Relaxed crystal structures

Tm6UO12 (R-3), relaxed in r2SCAN:
{"group": "R-3", "cell": {"a": 9.787, "c": 9.18}, "sites": [["Tm", "18f", 0.0356, 0.2499, 0.6403], ["U", "3a", 0, 0, 0], ["O", "18f", 0.029, 0.2187, 0.3964], ["O", "18f", 0.0331, 0.1976, 0.8851]]}

Ca3UO6 (P21/c), relaxed in r2SCAN:
{"group": "P2_1/n", "cell": {"a": 5.713, "b": 5.953, "c": 8.306, "beta": 90.82}, "sites": [["U", "2c", 0, 0.5, 0], ["Ca", "2b", 0.5, 0, 0], ["Ca", "4e", 0.983, 0.0541, 0.2592], ["O", "4e", 0.1305, 0.4294, 0.2322], ["O", "4e", 0.7041, 0.3211, 0.0557], ["O", "4e", 0.1777, 0.2147, 0.9169]]}

Tm2UO6 (Immm), relaxed in r2SCAN:
{"group": "Immm", "cell": {"a": 3.774, "b": 10.919, "c": 5.246}, "sites": [["U", "2a", 0, 0, 0], ["Tm", "4g", 0, 0.3326, 0], ["O", "4j", 0.5, 0, 0.2372], ["O", "8l", 0, 0.1586, 0.2436]]}

Ba3Tm2UO9 (C2/c), relaxed in r2SCAN:
{"group": "C2/c", "cell": {"a": 10.5, "b": 6.118, "c": 14.939, "beta": 90.12}, "sites": [["U", "4a", 0, 0, 0], ["Tm", "8f", 0.6667, -0.001, 0.3292], ["Ba", "4e", 0, 0.9971, 0.25], ["Ba", "8f", 0.6659, 0.9948, 0.5924], ["O", "8f", 0.1594, 0.0596, 0.0796], ["O", "4e", 0.5, 0.0652, 0.75], ["O", "8f", 0.1009, 0.7549, 0.933], ["O", "8f", 0.7738, 0.7512, 0.2615], ["O", "8f", 0.4384, 0.7362, 0.591]]}

Rb3TmU3O12 (R-3m), relaxed in r2SCAN:
{"group": "R-3m", "cell": {"a": 12.082, "c": 7.373}, "sites": [["Tm", "3a", 0, 0, 0], ["U", "9e", 0.5, 0, 0], ["Rb", "9d", 0.5, 0, 0.5], ["O", "18h", 0.09, 0.91, 0.1714], ["O", "18g", 0.2536, 0, 0.5]]}

Tl3TmU3O12 (R-3m), relaxed in r2SCAN:
{"group": "R-3m", "cell": {"a": 12.07, "c": 7.384}, "sites": [["Tm", "3a", 0, 0, 0], ["U", "9e", 0.5, 0, 0], ["Tl", "9d", 0.5, 0, 0.5], ["O", "18h", 0.0896, 0.9104, 0.1728], ["O", "18g", 0.2523, 0, 0.5]]}

K3TmU3O12 (R-3m), relaxed in r2SCAN:
{"group": "R-3m", "cell": {"a": 12.017, "c": 7.306}, "sites": [["K", "9d", 0.5, 0, 0.5], ["Tm", "3a", 0, 0, 0], ["U", "9e", 0.5, 0, 0], ["O", "18g", 0.2547, 0, 0.5], ["O", "18h", 0.0902, 0.9098, 0.1686]]}

Tl3TmU5O18 (P-1), relaxed in r2SCAN:
{"group": "P-1", "cell": {"a": 7.344, "b": 7.342, "c": 9.477, "alpha": 104.93, "beta": 104.98, "gamma": 70.52}, "sites": [["Tm", "1a", 0, 0, 0], ["U", "1e", 0.5, 0.5, 0], ["U", "2i", 0.1647, 0.1645, 0.6686], ["U", "2i", 0.3326, 0.3326, 0.333], ["Tl", "1c", 0, 0.5, 0], ["Tl", "2i", 0.3333, 0.8333, 0.327], ["O", "2i", 0.0792, 0.0942, 0.8214], ["O", "2i", 0.248, 0.2395, 0.5136], ["O", "2i", 0.4161, 0.4235, 0.1679], ["O", "2i", 0.176, 0.1759, 0.1768], ["O", "1h", 0.5, 0.5, 0.5], ["O", "2i", 0.6737, 0.676, 0.1713], ["O", "1b", 0, 0, 0.5], ["O", "2i", 0.2661, 0.7297, 0.0037], ["O", "2i", 0.4291, 0.9043, 0.6599], ["O", "2i", 0.9014, 0.4258, 0.6666]]}

SrTm2UO7 (Cmcm), relaxed in r2SCAN:
{"group": "Cmcm", "cell": {"a": 7.561, "b": 10.66, "c": 7.829}, "sites": [["Sr", "4a", 0, 0, 0], ["Tm", "8g", 0.2328, 0.2634, 0.25], ["U", "4b", 0, 0.5, 0], ["O", "4c", 0, 0.1516, 0.25], ["O", "4c", 0, 0.4131, 0.25], ["O", "4c", 0, 0.8444, 0.25], ["O", "16h", 0.1931, 0.3713, 0.5338]]}
